Relaxed structures: Pmn21 Cu3PSe4(010) on I4/mmm Rb2HgO2(101)

2 cells of Cu3PSe4(010) on 3 of Rb2HgO2(101), with [10-1] along [1-3-1]; the film is strained by −2.9% and −3.5% in the plane and +3.2% along its normal. The learned potential PET-MAD placed the film on the substrate, for up to three pairs of terminations. DFT then relaxed up to 6 Å on each side of the interface, with the rest of the substrate held and the rest of the film rigid, and the same atoms of each slab alone.

The interface (48 Cu, 15 Hg, 30 O, 16 P, 30 Rb and 64 Se atoms), relaxed in r2SCAN+rVV10:
203
Lattice="-6.1308 -7.4183 0 6.1308 -7.4183 0 0 0 60.48" pbc="T T F"
Rb -0.005 -14.678 7.071
Rb -2.049 -7.259 7.071
Rb 2.038 -7.259 7.071
O 0.002 -12.223 8.001
O -2.041 -4.805 8.001
O 2.046 -4.805 8.001
Hg 0 -10.299 8.279
Hg -2.044 -2.88 8.279
Hg 2.043 -2.88 8.279
O -4.094 -8.344 8.636
O -0.007 -8.344 8.636
O 4.08 -8.344 8.636
Rb -4.089 -5.706 9.695
Rb -0.002 -5.706 9.695
Rb 4.086 -5.706 9.695
Rb -2.045 -8.581 10.918
Rb 2.042 -8.581 10.918
Rb -0.001 -1.163 10.918
O -0.003 -13.362 11.77
O -2.046 -5.944 11.77
O 2.041 -5.944 11.77
Hg 0 -11.459 12.265
Hg -2.044 -4.041 12.265
Hg 2.044 -4.041 12.265
O -4.087 -9.552 12.812
O 0 -9.552 12.812
O 4.087 -9.552 12.812
Rb -4.087 -6.898 13.572
Rb 0 -6.898 13.572
Rb 4.087 -6.898 13.572
Rb -2.044 -9.728 14.887
Rb 2.044 -9.728 14.887
Rb 0 -2.309 14.887
O 0 -14.492 15.648
O -2.044 -7.074 15.648
O 2.044 -7.074 15.648
Hg 0 -12.585 16.194
Hg -2.044 -5.167 16.194
Hg 2.044 -5.167 16.194
O 0 -10.678 16.741
O -2.044 -3.259 16.741
O 2.044 -3.259 16.741
Rb -4.087 -8.024 17.501
Rb 0 -8.024 17.501
Rb 4.087 -8.024 17.501
Rb -2.044 -10.854 18.816
Rb 2.044 -10.854 18.816
Rb 0 -3.435 18.816
O -2.044 -8.2 19.577
O 2.044 -8.2 19.577
O 0 -0.781 19.577
Hg 0 -13.711 20.123
Hg -2.044 -6.292 20.123
Hg 2.044 -6.292 20.123
O -2.047 -4.398 20.645
O -0.005 -11.82 20.657
O 2.052 -4.401 20.664
Rb -4.085 -9.136 21.426
Rb 0.016 -9.164 21.476
Rb 4.068 -9.158 21.474
Rb -2.017 -12.062 22.746
Rb -0.016 -4.628 22.702
Rb 2.031 -12.025 22.769
O -1.983 -9.34 23.599
O -0.059 -1.882 23.582
O 2.045 -9.38 23.706
Hg -2.007 -7.409 24.059
Hg 6.105 -7.389 24.118
Hg 2.032 -7.451 24.15
O -2.032 -5.499 24.435
O 2.02 -5.534 24.523
O 0.001 -12.91 24.563
Rb 2.024 -2.933 24.968
Rb -0.033 -10.386 25.338
Rb -1.986 -2.997 25.279
Se 2.129 -12.093 27.737
Se 2.158 -4.699 27.74
Se -3.989 -8.505 27.831
Se 2.121 -8.519 27.777
Cu 0.044 -12.379 28.673
Cu 0.062 -4.926 28.68
Cu 0.046 -0.801 28.738
Cu 0.045 -8.251 28.761
Se -1.118 -10.312 28.911
Se -1.115 -2.872 28.892
P -3.378 -10.334 29.028
P 2.753 -10.318 29.009
Cu 2.222 -6.592 29.14
Cu -3.886 -6.556 29.158
Se -1.333 -6.565 29.566
Se 4.776 -6.577 29.581
Se 1.992 -10.273 31.149
Cu -0.366 -10.266 31.175
Se 1.991 -2.852 31.169
Cu -0.368 -2.849 31.162
Se -4.253 -6.556 31.509
Se 1.877 -6.565 31.498
P -0.375 -13.982 31.603
P -0.375 -6.56 31.598
Cu -3.346 -8.483 32.514
Cu 2.784 -8.491 32.513
Cu -3.352 -4.625 32.517
Cu 2.777 -4.637 32.515
Se -1.018 -12.1 32.658
Se -1.012 -8.441 32.662
Se 5.12 -8.446 32.663
Se -1.015 -4.678 32.654
Se 2.038 -12.077 34.785
Se -4.089 -8.47 34.783
Se 2.042 -8.47 34.783
Se 2.038 -4.659 34.785
Cu -0.291 -12.198 34.921
Cu -0.285 -8.349 34.931
Cu -0.291 -4.78 34.921
Cu -0.284 -0.931 34.931
P -3.401 -10.273 35.944
P 2.73 -10.273 35.944
Se -1.173 -10.275 35.951
Se -1.173 -2.857 35.951
Cu -3.487 -6.564 36.087
Cu 2.644 -6.564 36.087
Se -1.129 -6.564 36.231
Se 5.002 -6.564 36.231
Se 1.937 -10.272 38.051
Se 1.937 -2.854 38.051
Cu -0.421 -10.273 38.196
Cu -0.421 -2.855 38.196
P -0.337 -13.983 38.339
Se -4.24 -6.564 38.331
P -0.337 -6.565 38.339
Se 1.891 -6.564 38.331
Cu -3.35 -8.489 39.356
Cu 2.781 -8.489 39.356
Cu -3.357 -4.64 39.358
Cu 2.774 -4.64 39.358
Se -1.028 -12.178 39.496
Se -1.023 -8.37 39.501
Se 5.108 -8.37 39.501
Se -1.028 -4.759 39.496
Se 2.038 -12.077 41.634
Se -4.089 -8.47 41.632
Se 2.042 -8.47 41.632
Se 2.038 -4.659 41.634
Cu -0.291 -12.198 41.77
Cu -0.285 -8.349 41.78
Cu -0.291 -4.78 41.77
Cu -0.284 -0.931 41.78
P -3.401 -10.273 42.794
Se -1.173 -10.275 42.801
P 2.73 -10.273 42.794
Se -1.173 -2.857 42.801
Cu -3.487 -6.564 42.936
Cu 2.644 -6.564 42.936
Se -1.129 -6.564 43.081
Se 5.002 -6.564 43.081
Se 1.937 -10.272 44.9
Se 1.937 -2.854 44.9
Cu -0.421 -10.273 45.045
Cu -0.421 -2.855 45.045
P -0.337 -13.983 45.188
Se -4.24 -6.564 45.18
P -0.337 -6.565 45.188
Se 1.891 -6.564 45.18
Cu -3.35 -8.489 46.205
Cu 2.781 -8.489 46.205
Cu -3.357 -4.64 46.208
Cu 2.774 -4.64 46.208
Se -1.028 -12.178 46.346
Se -1.028 -4.759 46.346
Se -1.023 -8.37 46.351
Se 5.108 -8.37 46.351
Se 2.038 -12.077 48.483
Se -4.089 -8.47 48.481
Se 2.042 -8.47 48.481
Se 2.038 -4.659 48.483
Cu -0.303 -12.22 48.626
Cu -0.297 -8.329 48.635
Cu -0.303 -4.802 48.626
Cu -0.297 -0.91 48.635
P -3.413 -10.273 49.567
Se -1.181 -10.275 49.633
P 2.718 -10.273 49.567
Se -1.181 -2.857 49.633
Cu -3.459 -6.565 49.931
Cu 2.671 -6.565 49.931
Se -1.082 -6.562 50.004
Se 5.049 -6.562 50.004
Se 1.742 -10.271 51.58
Se 1.742 -2.852 51.58
Cu -0.858 -10.267 51.989
Cu -0.858 -2.849 51.989
P -0.255 -13.977 52.137
P -0.255 -6.559 52.137
Se -4.138 -6.563 52.239
Se 1.993 -6.563 52.239
Cu -2.969 -4.505 52.346
Cu 3.162 -4.505 52.346
Cu -2.965 -8.621 52.353
Cu 3.166 -8.621 52.353
Se -0.929 -12.216 53.367
Se -0.923 -8.32 53.37
Se 5.207 -8.32 53.37
Se -0.929 -4.797 53.367

The strained slab of Pmn21 Cu3PSe4(010) alone (48 Cu, 16 P and 64 Se atoms), relaxed in r2SCAN+rVV10:
128
Lattice="-6.1308 -7.4183 0 6.1308 -7.4183 0 0 0 40.32" pbc="T T F"
Se 2.112 -12.044 7.379
Se -4.019 -8.477 7.38
Se 2.112 -8.477 7.38
Se 2.112 -4.625 7.379
Cu 0.055 -12.316 8.381
Se -1.123 -10.264 8.439
Cu 0.054 -8.212 8.384
Cu 0.055 -4.898 8.382
Se -1.123 -2.845 8.439
Cu 0.054 -0.793 8.384
P -3.367 -10.261 8.585
P 2.764 -10.261 8.585
Cu -3.921 -6.551 8.749
Cu 2.21 -6.551 8.749
Se -1.356 -6.554 9.186
Se 4.775 -6.554 9.186
Cu -0.376 -10.259 10.708
Se 1.986 -10.262 10.721
Cu -0.376 -2.841 10.708
Se 1.986 -2.844 10.721
Se -4.26 -6.553 11.111
Se 1.87 -6.553 11.111
P -0.381 -13.972 11.2
P -0.381 -6.553 11.2
Cu -3.354 -8.496 12.094
Cu 2.777 -8.496 12.094
Cu -3.357 -4.611 12.096
Cu 2.774 -4.611 12.096
Se -1.02 -12.082 12.24
Se -1.017 -8.441 12.245
Se 5.114 -8.441 12.245
Se -1.02 -4.664 12.24
Se 2.027 -12.067 14.367
Se -4.099 -8.46 14.365
Se 2.031 -8.46 14.365
Se 2.027 -4.649 14.367
Cu -0.301 -12.189 14.503
Cu -0.295 -8.339 14.513
Cu -0.301 -4.77 14.503
Cu -0.295 -0.921 14.513
P -3.411 -10.264 15.527
Se -1.184 -10.265 15.534
P 2.72 -10.264 15.527
Se -1.184 -2.847 15.534
Cu -3.497 -6.555 15.669
Cu 2.634 -6.555 15.669
Se -1.139 -6.554 15.814
Se 4.991 -6.554 15.814
Se 1.927 -10.263 17.633
Se 1.927 -2.844 17.633
Cu -0.431 -10.263 17.778
Cu -0.431 -2.845 17.778
P -0.348 -13.974 17.921
Se -4.25 -6.555 17.913
P -0.348 -6.555 17.921
Se 1.881 -6.555 17.913
Cu -3.36 -8.479 18.938
Cu 2.771 -8.479 18.938
Cu -3.367 -4.63 18.941
Cu 2.763 -4.63 18.941
Se -1.039 -12.168 19.079
Se -1.033 -8.36 19.084
Se 5.097 -8.36 19.084
Se -1.039 -4.749 19.079
Se 2.027 -12.067 21.216
Se -4.099 -8.46 21.215
Se 2.031 -8.46 21.215
Se 2.027 -4.649 21.216
Cu -0.301 -12.189 21.352
Cu -0.295 -8.339 21.362
Cu -0.301 -4.77 21.352
Cu -0.295 -0.921 21.362
P -3.411 -10.264 22.376
Se -1.184 -10.265 22.383
P 2.72 -10.264 22.376
Se -1.184 -2.847 22.383
Cu -3.497 -6.555 22.518
Cu 2.634 -6.555 22.518
Se -1.139 -6.554 22.663
Se 4.991 -6.554 22.663
Se 1.927 -10.263 24.483
Se 1.927 -2.844 24.483
Cu -0.431 -10.263 24.628
Cu -0.431 -2.845 24.628
P -0.348 -13.974 24.77
Se -4.25 -6.555 24.762
P -0.348 -6.555 24.77
Se 1.881 -6.555 24.762
Cu -3.36 -8.479 25.788
Cu 2.771 -8.479 25.788
Cu -3.367 -4.63 25.79
Cu 2.763 -4.63 25.79
Se -1.039 -12.168 25.928
Se -1.033 -8.36 25.933
Se 5.097 -8.36 25.933
Se -1.039 -4.749 25.928
Se 2.027 -12.067 28.066
Se -4.099 -8.46 28.064
Se 2.031 -8.46 28.064
Se 2.027 -4.649 28.066
Cu -0.314 -12.211 28.209
Cu -0.307 -8.319 28.218
Cu -0.314 -4.792 28.209
Cu -0.307 -0.901 28.218
P -3.423 -10.263 29.15
P 2.707 -10.263 29.15
Se -1.192 -10.265 29.215
Se -1.192 -2.847 29.215
Cu -3.47 -6.556 29.513
Cu 2.661 -6.556 29.513
Se -1.092 -6.552 29.587
Se 5.038 -6.552 29.587
Se 1.732 -10.261 31.163
Se 1.732 -2.842 31.163
Cu -0.869 -10.257 31.572
Cu -0.869 -2.839 31.572
P -0.265 -13.967 31.719
P -0.265 -6.549 31.719
Se -4.148 -6.554 31.822
Se 1.982 -6.554 31.822
Cu -2.975 -8.611 31.936
Cu 3.155 -8.611 31.936
Cu -2.979 -4.496 31.929
Cu 3.151 -4.496 31.929
Se -0.939 -12.206 32.95
Se -0.939 -4.788 32.95
Se -0.934 -8.31 32.953
Se 5.197 -8.31 32.953
